Relaxed crystal structures

Ba3Cd2P4 (C2/m), relaxed in r2SCAN+rVV10:
{"group": "C2/m", "cell": {"a": 16.771, "b": 4.492, "c": 7.084, "beta": 112.5}, "sites": [["Ba", "2a", 0, 0, 0], ["Ba", "4i", 0.1426, 0, 0.5731], ["Cd", "4i", 0.3318, 0, 0.0303], ["P", "4i", 0.207, 0, 0.1846], ["P", "4i", 0.493, 0, 0.336]]}

Na2Sr3P4 (P21/c), relaxed in r2SCAN+rVV10:
{"group": "P2_1/c", "cell": {"a": 7.978, "b": 7.314, "c": 17.105, "beta": 117.73}, "sites": [["Na", "4e", 0.1989, 0.1869, 0.3773], ["Na", "4e", 0.2623, 0.637, 0.7501], ["Sr", "4e", 0.0581, 0.6835, 0.3707], ["Sr", "4e", 0.2951, 0.5352, 0.1015], ["Sr", "4e", 0.411, 0.0356, 0.1009], ["P", "4e", 0.0081, 0.6361, 0.5354], ["P", "4e", 0.1754, 0.0217, 0.752], ["P", "4e", 0.3692, 0.2453, 0.749], ["P", "4e", 0.4345, 0.6331, 0.9643]]}

Ba3Zn2P4 (C2/m), relaxed in r2SCAN+rVV10:
{"group": "C2/m", "cell": {"a": 16.504, "b": 4.348, "c": 6.996, "beta": 113.8}, "sites": [["Ba", "2a", 0, 0, 0], ["Ba", "4i", 0.1446, 0, 0.5783], ["Zn", "4i", 0.3299, 0, 0.0416], ["P", "4i", 0.2059, 0, 0.1545], ["P", "4i", 0.4874, 0, 0.3303]]}

Sr3Zn2P4 (C2/m), relaxed in r2SCAN+rVV10:
{"group": "C2/m", "cell": {"a": 15.727, "b": 4.183, "c": 6.715, "beta": 112.86}, "sites": [["Sr", "2a", 0, 0, 0], ["Sr", "4i", 0.1431, 0, 0.5758], ["Zn", "4i", 0.3291, 0, 0.0335], ["P", "4i", 0.2062, 0, 0.1794], ["P", "4i", 0.49, 0, 0.3249]]}

Ca3Si2P4 (P21/c), relaxed in r2SCAN+rVV10:
{"group": "P2_1/c", "cell": {"a": 7.065, "b": 17.175, "c": 6.912, "beta": 111.75}, "sites": [["Ca", "4e", 0.2166, 0.1837, 0.0119], ["Ca", "4e", 0.2562, 0.0626, 0.5119], ["Ca", "4e", 0.2614, 0.5581, 0.5048], ["Si", "4e", 0.2116, 0.628, 0.0285], ["Si", "4e", 0.316, 0.7416, 0.9146], ["P", "4e", 0.0097, 0.561, 0.7556], ["P", "4e", 0.044, 0.686, 0.2217], ["P", "4e", 0.4934, 0.568, 0.2394], ["P", "4e", 0.5001, 0.6991, 0.7236]]}
